Relaxed structures: P-4m2 AlInP2(100) [zincblende (110)] on C2/m MgMoO4(110)

4 cells of AlInP2(100) on 2 of MgMoO4(110), with [01-1] along [001]; the film is strained by +5.0% and −1.3% in the plane and −0.5% along its normal. The learned potential PET-MAD placed the film on the substrate, for up to three pairs of terminations. DFT then relaxed up to 6 Å on each side of the interface, with the rest of the substrate held and the rest of the film rigid, and the same atoms of each slab alone.

The interface (20 Al, 20 In, 24 Mg, 24 Mo, 96 O and 40 P atoms), relaxed in r2SCAN+rVV10:
224
Lattice="1.5586 6.8432 0 -13.7734 0 0 0 0 51.84" pbc="T T F"
O -8.261 4.83 6.691
O -1.375 4.83 6.691
O -8.611 0.81 6.922
O -1.724 0.81 6.922
O -6.587 2.544 6.947
O 0.299 2.544 6.947
O -10.639 3.111 7.122
O -3.753 3.111 7.122
O -12.357 5.367 7.127
O -5.47 5.367 7.127
O -11.443 0.213 7.184
O -4.556 0.213 7.184
Mg -8.633 2.883 7.151
Mg -1.746 2.883 7.151
Mg -13.455 0.488 7.319
Mg -6.568 0.488 7.319
Mo -8.282 6.407 7.472
Mo -1.395 6.407 7.472
Mo -12.217 3.679 7.623
Mo -5.33 3.679 7.623
O -8.772 3.067 9.122
O -1.885 3.067 9.122
O -7.988 6.157 9.181
O -1.101 6.157 9.181
O -13.155 0.652 9.277
O -6.268 0.652 9.277
O -12.422 3.63 9.356
O -5.536 3.63 9.356
Mo -9.012 2.995 10.839
Mo -2.126 2.995 10.839
Mo -12.897 0.252 10.948
Mo -6.01 0.252 10.948
Mg -7.749 6.198 11.216
Mg -0.863 6.198 11.216
O -9.775 6.378 11.191
O -2.888 6.378 11.191
O -8.863 1.319 11.323
O -1.976 1.319 11.323
O -10.59 3.532 11.302
O -3.703 3.532 11.302
O -5.69 5.842 11.308
O 1.197 5.842 11.308
Mg -12.572 3.787 11.389
Mg -5.685 3.787 11.389
O -7.788 4.106 11.644
O -0.901 4.106 11.644
O -12.881 1.812 11.845
O -5.995 1.812 11.845
O -7.569 6.262 13.32
O -0.682 6.262 13.32
O -12.662 3.969 13.522
O -5.776 3.969 13.522
Mg -7.879 4.287 13.777
Mg -0.992 4.287 13.777
Mg -12.694 1.882 13.929
Mg -5.808 1.882 13.929
O -7.87 2.239 13.886
O -0.983 2.239 13.886
O -11.593 6.76 13.92
O -4.707 6.76 13.92
O -10.666 1.673 14.008
O -3.779 1.673 14.008
O -9.87 4.514 13.983
O -2.984 4.514 13.983
Mo -9.094 0.965 14.251
Mo -2.208 0.965 14.251
Mo -11.466 5.067 14.392
Mo -4.579 5.067 14.392
O -7.916 4.522 15.777
O -1.029 4.522 15.777
O -8.836 0.556 15.924
O -1.949 0.556 15.924
O -12.446 2.078 15.945
O -5.559 2.078 15.945
O -11.808 4.955 16.091
O -4.921 4.955 16.091
Mo -8.258 4.41 17.477
Mo -1.371 4.41 17.477
Mo -12.188 1.669 17.618
Mo -5.301 1.669 17.618
Mg -8.588 0.752 17.94
Mg -1.701 0.752 17.94
O -10.616 0.961 17.861
O -3.729 0.961 17.861
O -8.13 2.718 17.949
O -1.243 2.718 17.949
O -9.853 4.963 17.886
O -2.967 4.963 17.886
O -13.412 0.395 17.983
O -6.526 0.395 17.983
Mg -11.845 5.19 18.092
Mg -4.958 5.19 18.092
O -7.061 5.509 18.347
O -0.174 5.509 18.347
O -12.154 3.215 18.548
O -5.268 3.215 18.548
O -8.401 0.822 20.023
O -1.514 0.822 20.023
O -11.936 5.372 20.225
O -5.049 5.372 20.225
O -12.409 1.318 20.491
Mg -7.112 5.669 20.488
Mg -0.283 5.688 20.52
O -2.268 5.947 20.453
Mg -12.009 3.258 20.569
Mg -5.132 3.256 20.645
O -7.217 3.578 20.598
O -10.046 3.099 20.736
O -0.253 3.63 20.668
O -9.093 5.921 20.698
O -5.565 1.26 20.803
O -3.061 3.021 20.838
Mo -1.475 2.329 21.003
Mo -8.48 2.356 20.97
Mo -10.7 6.489 21.016
Mo -3.791 6.393 21.139
O -6.855 5.877 22.408
O -1.148 1.819 22.629
O -4.961 3.743 22.581
O -0.6 5.827 22.563
O -8.344 1.958 22.65
O -11.111 6.431 22.681
O -3.69 6.187 22.876
O -11.574 2.43 23.387
Mo -7.278 5.783 24.111
O -3.025 2.743 24.241
Mo -4.685 3.254 24.222
O -8.839 6.545 24.181
O -7.051 3.986 24.338
Mo -0.396 5.608 24.278
O -5.613 1.767 24.508
Mg -7.672 2.088 24.521
Mg -1.097 2.146 24.621
O -0.072 3.91 24.587
Mg -10.76 6.56 24.625
O -7.583 0.072 24.744
O -10.779 4.594 24.724
Mg -3.983 6.595 24.832
O 0.914 6.676 24.772
Mo -11.078 2.891 24.985
O -1.786 6.179 25.349
O -4.646 4.603 25.52
O -9.329 2.436 25.612
O -12.339 1.383 25.668
P -7.728 5.217 26.936
P -1.622 1.769 27.066
Al -9.201 3.34 27.238
Al -5.325 5.069 27.196
Al -1.68 6.82 27.168
P -5.566 0.204 27.292
Al -13.002 1.655 27.311
P -11.668 3.611 27.325
In -2.281 3.25 29.027
In -8.328 6.601 28.979
P -8.689 2.032 29.13
P -4.78 3.774 29.107
P -1.034 5.492 29.051
P -12.384 0.352 29.161
In -6.176 1.662 29.196
In -12.31 5.171 29.193
P -5.504 0.134 31.106
Al -13.005 1.585 31.097
P -1.655 1.837 31.059
Al -9.201 3.285 31.091
P -11.616 3.579 31.064
Al -5.342 4.99 31.083
P -7.76 5.252 31.069
Al -1.536 6.702 31.071
P -12.485 0.365 33.071
In -6.13 1.576 33.072
P -8.652 2.076 33.071
In -2.297 3.287 33.072
P -4.819 3.787 33.071
In -12.238 4.998 33.072
P -0.986 5.498 33.071
In -8.405 6.709 33.072
P -5.491 0.135 35.061
Al -13.015 1.572 35.061
P -1.658 1.845 35.061
Al -9.182 3.283 35.061
P -11.598 3.556 35.061
Al -5.349 4.994 35.061
P -7.765 5.267 35.061
Al -1.516 6.705 35.061
P -12.485 0.365 37.05
In -6.13 1.576 37.052
P -8.652 2.076 37.05
In -2.297 3.287 37.052
P -4.819 3.787 37.05
In -12.238 4.998 37.052
P -0.986 5.498 37.05
In -8.405 6.709 37.052
P -5.491 0.135 39.041
Al -13.015 1.572 39.04
P -1.658 1.845 39.041
Al -9.182 3.283 39.04
P -11.598 3.556 39.041
Al -5.349 4.994 39.04
P -7.765 5.267 39.041
Al -1.516 6.705 39.04
P -12.495 0.394 41.038
In -6.136 1.589 41.002
P -8.662 2.105 41.038
In -2.303 3.3 41.002
P -4.829 3.816 41.038
In -12.243 5.011 41.002
P -0.996 5.526 41.038
In -8.41 6.722 41.002
P -5.5 0.147 43.039
P -1.667 1.857 43.039
P -11.607 3.568 43.039
P -7.774 5.279 43.039
Al -13.027 1.592 43.066
Al -9.194 3.303 43.066
Al -5.361 5.013 43.066
Al -1.528 6.724 43.066
In -10.127 0.246 44.587
In -6.294 1.957 44.587
In -2.461 3.668 44.587
In -12.401 5.379 44.587
P -12.557 0.542 45.131
P -8.724 2.253 45.131
P -4.891 3.964 45.131
P -1.058 5.674 45.131

The strained slab of P-4m2 AlInP2(100) [zincblende (110)] alone (20 Al, 20 In and 40 P atoms), relaxed in r2SCAN+rVV10:
80
Lattice="1.5586 6.8432 0 -13.7734 0 0 0 0 32" pbc="T T F"
P -5.518 0.196 6.881
P -1.685 1.908 6.879
P -11.626 3.619 6.879
P -7.793 5.328 6.881
Al -3.204 0.16 7.514
Al -13.145 1.869 7.515
Al -9.313 3.58 7.513
Al -5.479 5.291 7.515
In -6.101 1.538 8.984
In -2.268 3.248 8.983
In -12.208 4.959 8.983
In -8.375 6.67 8.984
P -12.449 0.315 9.127
P -8.616 2.026 9.126
P -4.783 3.737 9.127
P -0.95 5.447 9.126
P -5.477 0.123 11.047
P -1.644 1.834 11.047
P -11.585 3.545 11.047
P -7.752 5.255 11.047
Al -12.997 1.556 11.098
Al -9.164 3.266 11.098
Al -5.331 4.978 11.099
Al -1.498 6.688 11.098
P -12.459 0.332 13.061
In -6.104 1.543 13.063
P -8.626 2.043 13.061
In -2.271 3.254 13.063
P -4.793 3.754 13.061
In -12.212 4.965 13.063
P -0.96 5.465 13.061
In -8.379 6.675 13.063
P -5.465 0.101 15.052
Al -12.989 1.539 15.051
P -1.632 1.812 15.052
Al -9.156 3.25 15.051
P -11.572 3.523 15.052
Al -5.323 4.96 15.051
P -7.739 5.234 15.052
Al -1.49 6.671 15.051
P -12.459 0.332 17.04
In -6.104 1.543 17.042
P -8.626 2.043 17.04
In -2.271 3.254 17.042
P -4.793 3.754 17.04
In -12.212 4.965 17.042
P -0.96 5.465 17.04
In -8.379 6.675 17.042
P -5.465 0.101 19.031
Al -12.989 1.539 19.03
P -1.632 1.812 19.031
Al -9.156 3.25 19.03
P -11.572 3.523 19.031
Al -5.323 4.96 19.03
P -7.739 5.234 19.031
Al -1.49 6.671 19.03
P -12.469 0.361 21.028
In -6.11 1.556 20.992
P -8.636 2.071 21.028
In -2.277 3.267 20.992
P -4.803 3.782 21.028
In -12.217 4.978 20.992
P -0.97 5.493 21.028
In -8.384 6.688 20.992
P -5.474 0.113 23.029
P -1.641 1.824 23.029
P -11.581 3.535 23.029
P -7.748 5.246 23.029
Al -13.001 1.559 23.056
Al -9.168 3.269 23.056
Al -5.335 4.98 23.056
Al -1.502 6.691 23.056
In -10.101 0.213 24.578
In -6.268 1.924 24.578
In -2.435 3.635 24.578
In -12.375 5.345 24.578
P -12.531 0.509 25.121
P -8.698 2.22 25.121
P -4.865 3.93 25.121
P -1.032 5.641 25.121

The interface (20 Al, 20 In, 24 Mg, 24 Mo, 96 O and 40 P atoms), relaxed in r2SCAN+rVV10:
224
Lattice="1.5586 6.8432 0 -13.7734 0 0 0 0 51.84" pbc="T T F"
O -8.261 4.83 6.531
O -1.375 4.83 6.531
O -8.611 0.81 6.762
O -1.724 0.81 6.762
O -6.587 2.544 6.787
O 0.299 2.544 6.787
O -11.443 0.213 7.024
O -4.556 0.213 7.024
Mg -8.633 2.883 6.991
Mg -1.746 2.883 6.991
O -10.639 3.111 6.962
O -3.753 3.111 6.962
O -12.357 5.367 6.967
O -5.47 5.367 6.967
Mg -13.455 0.488 7.159
Mg -6.568 0.488 7.159
Mo -8.282 6.407 7.312
Mo -1.395 6.407 7.312
Mo -12.217 3.679 7.463
Mo -5.33 3.679 7.463
O -8.772 3.067 8.961
O -1.885 3.067 8.961
O -7.988 6.157 9.02
O -1.101 6.157 9.02
O -13.155 0.652 9.117
O -6.268 0.652 9.117
O -12.422 3.63 9.196
O -5.536 3.63 9.196
Mo -9.012 2.995 10.679
Mo -2.126 2.995 10.679
Mo -12.897 0.252 10.787
Mo -6.01 0.252 10.787
O -9.775 6.378 11.031
O -2.888 6.378 11.031
O -10.59 3.532 11.142
O -3.703 3.532 11.142
O -5.69 5.842 11.148
O 1.197 5.842 11.148
Mg -7.749 6.198 11.055
Mg -0.863 6.198 11.055
O -8.863 1.319 11.163
O -1.976 1.319 11.163
Mg -12.572 3.787 11.229
Mg -5.685 3.787 11.229
O -7.788 4.106 11.484
O -0.901 4.106 11.484
O -12.881 1.812 11.685
O -5.995 1.812 11.685
O -7.569 6.262 13.16
O -0.682 6.262 13.16
O -12.662 3.969 13.362
O -5.776 3.969 13.362
Mg -7.879 4.287 13.616
Mg -0.992 4.287 13.616
O -7.87 2.239 13.726
O -0.983 2.239 13.726
O -10.666 1.673 13.848
O -3.779 1.673 13.848
Mg -12.694 1.882 13.769
Mg -5.808 1.882 13.769
O -9.87 4.514 13.823
O -2.984 4.514 13.823
O -11.593 6.76 13.76
O -4.707 6.76 13.76
Mo -9.094 0.965 14.091
Mo -2.208 0.965 14.091
Mo -11.466 5.067 14.231
Mo -4.579 5.067 14.231
O -7.916 4.522 15.617
O -1.029 4.522 15.617
O -8.836 0.556 15.764
O -1.949 0.556 15.764
O -12.446 2.078 15.785
O -5.559 2.078 15.785
O -11.808 4.955 15.931
O -4.921 4.955 15.931
Mo -8.258 4.41 17.317
Mo -1.371 4.41 17.317
Mo -12.188 1.669 17.457
Mo -5.301 1.669 17.457
O -10.616 0.961 17.7
O -3.729 0.961 17.7
O -9.853 4.963 17.726
O -2.967 4.963 17.726
O -13.412 0.395 17.823
O -6.526 0.395 17.823
Mg -8.588 0.752 17.779
Mg -1.701 0.752 17.779
O -8.13 2.718 17.789
O -1.243 2.718 17.789
Mg -11.845 5.19 17.932
Mg -4.958 5.19 17.932
O -7.061 5.509 18.187
O -0.174 5.509 18.187
O -12.154 3.215 18.388
O -5.268 3.215 18.388
O -8.401 0.822 19.863
O -1.514 0.822 19.863
O -11.936 5.372 20.064
O -5.049 5.372 20.064
O -5.476 1.303 20.182
Mg -7.157 5.681 20.341
Mg -0.24 5.681 20.324
O -9.15 5.929 20.334
O -3.081 3.152 20.393
O -0.272 3.613 20.414
Mg -5.075 3.234 20.477
Mg -11.985 3.27 20.482
O -7.123 3.617 20.494
O -12.437 1.288 20.552
O -2.225 5.902 20.553
Mo -1.555 2.396 20.729
O -9.938 3.044 20.692
Mo -8.354 2.337 20.842
Mo -3.825 6.516 20.814
Mo -10.69 6.428 20.94
O -0.18 5.888 22.299
O -1.47 2.021 22.424
O -7.449 5.885 22.368
O -8.009 1.875 22.479
O -11.894 3.644 22.479
O -4.273 6.602 22.477
O -4.639 2.659 22.596
O -10.754 6.265 22.678
Mo -0.565 5.811 23.992
Mo -11.558 3.173 24.117
Mo -7.472 5.722 24.101
O -9.96 2.495 24.169
O -2.181 6.448 24.21
Mg -0.94 2.128 24.316
Mo -4.469 2.91 24.309
O -0.408 4.075 24.377
O -4.52 4.645 24.407
Mg -4.16 6.591 24.424
O -12.673 1.823 24.504
Mg -7.943 2.111 24.509
O -7.275 4.021 24.483
O -0.878 0.099 24.673
Mg -11.016 6.607 24.675
O -6.2 6.822 24.75
O -2.859 2.451 24.914
O -8.963 6.282 24.904
O -5.768 1.719 25.017
O -11.526 4.607 25.245
P -8.665 2.071 27.142
P -1.006 5.461 27.139
P -12.559 0.32 27.296
P -4.872 3.852 27.273
In -10.095 0.015 27.438
In -12.31 5.016 27.393
In -6.191 1.761 27.491
In -2.438 3.448 27.538
P -5.454 0.02 29.169
Al -13.023 1.45 29.25
P -1.658 1.703 29.179
Al -9.159 3.168 29.169
P -11.575 3.396 29.181
P -7.76 5.159 29.155
Al -1.48 6.546 29.17
Al -5.345 4.917 29.258
P -12.477 0.25 31.227
In -6.108 1.472 31.187
P -8.633 1.979 31.185
In -2.289 3.174 31.193
P -4.805 3.692 31.225
In -12.221 4.874 31.177
P -0.969 5.388 31.2
In -8.397 6.602 31.185
P -5.484 0.025 33.188
Al -13.007 1.463 33.187
P -1.651 1.736 33.188
Al -9.174 3.174 33.187
P -11.591 3.447 33.188
Al -5.341 4.885 33.187
P -7.758 5.158 33.188
Al -1.508 6.595 33.187
P -12.477 0.256 35.176
In -6.123 1.467 35.178
P -8.644 1.967 35.176
In -2.29 3.178 35.178
P -4.811 3.678 35.176
In -12.23 4.889 35.178
P -0.978 5.388 35.176
In -8.397 6.599 35.178
P -5.484 0.025 37.167
Al -13.007 1.463 37.166
P -1.651 1.736 37.167
Al -9.174 3.174 37.166
P -11.591 3.447 37.167
Al -5.341 4.885 37.166
P -7.758 5.158 37.167
Al -1.508 6.595 37.166
P -12.477 0.256 39.155
In -6.123 1.467 39.157
P -8.644 1.967 39.155
In -2.29 3.178 39.157
P -4.811 3.678 39.155
In -12.23 4.889 39.157
P -0.978 5.388 39.155
In -8.397 6.599 39.157
Al -13.018 1.476 41.119
Al -9.185 3.186 41.119
Al -5.352 4.897 41.119
Al -1.519 6.608 41.119
P -5.498 0.045 41.171
P -1.665 1.756 41.171
P -11.606 3.467 41.171
P -7.773 5.178 41.171
P -12.47 0.233 43.091
P -8.637 1.944 43.091
P -4.804 3.655 43.091
P -0.971 5.366 43.091
In -6.122 1.453 43.238
In -2.289 3.163 43.238
In -12.229 4.874 43.238
In -8.396 6.585 43.238
Al -3.219 0.082 44.704
Al -13.159 1.792 44.704
Al -9.326 3.503 44.704
Al -5.493 5.214 44.704
P -5.531 0.121 45.34
P -1.698 1.831 45.34
P -11.639 3.542 45.34
P -7.806 5.253 45.34

The strained slab of P-4m2 AlInP2(100) [zincblende (110)] alone (20 Al, 20 In and 40 P atoms), relaxed in r2SCAN+rVV10:
80
Lattice="1.5586 6.8432 0 -13.7734 0 0 0 0 32" pbc="T T F"
P -12.55 0.412 6.874
P -8.716 2.122 6.874
P -4.883 3.833 6.874
P -1.05 5.545 6.874
In -10.118 0.111 7.41
In -6.284 1.821 7.409
In -2.451 3.532 7.41
In -12.392 5.243 7.41
Al -13.01 1.451 8.938
Al -9.177 3.161 8.938
Al -5.344 4.872 8.938
Al -1.511 6.583 8.938
P -5.489 0.015 8.967
P -1.655 1.725 8.966
P -11.596 3.437 8.967
P -7.763 5.147 8.966
P -12.482 0.268 10.971
In -6.125 1.465 10.993
P -8.649 1.979 10.971
In -2.292 3.176 10.992
P -4.816 3.69 10.971
In -12.232 4.887 10.993
P -0.983 5.401 10.971
In -8.4 6.598 10.993
P -5.483 0.012 12.97
Al -13.007 1.449 12.97
P -1.65 1.723 12.97
Al -9.174 3.16 12.97
P -11.59 3.433 12.97
Al -5.341 4.871 12.97
P -7.757 5.144 12.97
Al -1.508 6.582 12.97
P -12.477 0.242 14.959
In -6.122 1.453 14.96
P -8.644 1.953 14.959
In -2.289 3.164 14.96
P -4.811 3.664 14.959
In -12.229 4.875 14.96
P -0.978 5.375 14.959
In -8.397 6.586 14.96
P -5.483 0.012 16.949
Al -13.007 1.449 16.949
P -1.65 1.723 16.949
Al -9.174 3.16 16.949
P -11.59 3.433 16.949
Al -5.341 4.871 16.949
P -7.757 5.144 16.949
Al -1.508 6.582 16.949
P -12.477 0.242 18.938
In -6.122 1.453 18.939
P -8.644 1.953 18.938
In -2.289 3.164 18.939
P -4.811 3.664 18.938
In -12.229 4.875 18.939
P -0.978 5.375 18.938
In -8.397 6.586 18.939
Al -13.017 1.462 20.901
Al -9.184 3.173 20.901
Al -5.351 4.884 20.901
Al -1.518 6.594 20.901
P -5.498 0.031 20.954
P -1.665 1.742 20.954
P -11.605 3.453 20.954
P -7.772 5.164 20.954
P -12.469 0.22 22.873
P -8.636 1.931 22.873
P -4.803 3.641 22.873
P -0.97 5.352 22.873
In -6.121 1.439 23.02
In -2.288 3.15 23.02
In -12.228 4.861 23.02
In -8.395 6.571 23.02
Al -3.218 0.068 24.486
Al -13.158 1.779 24.486
Al -9.325 3.49 24.486
Al -5.492 5.2 24.486
P -5.53 0.107 25.123
P -1.698 1.818 25.123
P -11.638 3.529 25.123
P -7.805 5.239 25.123
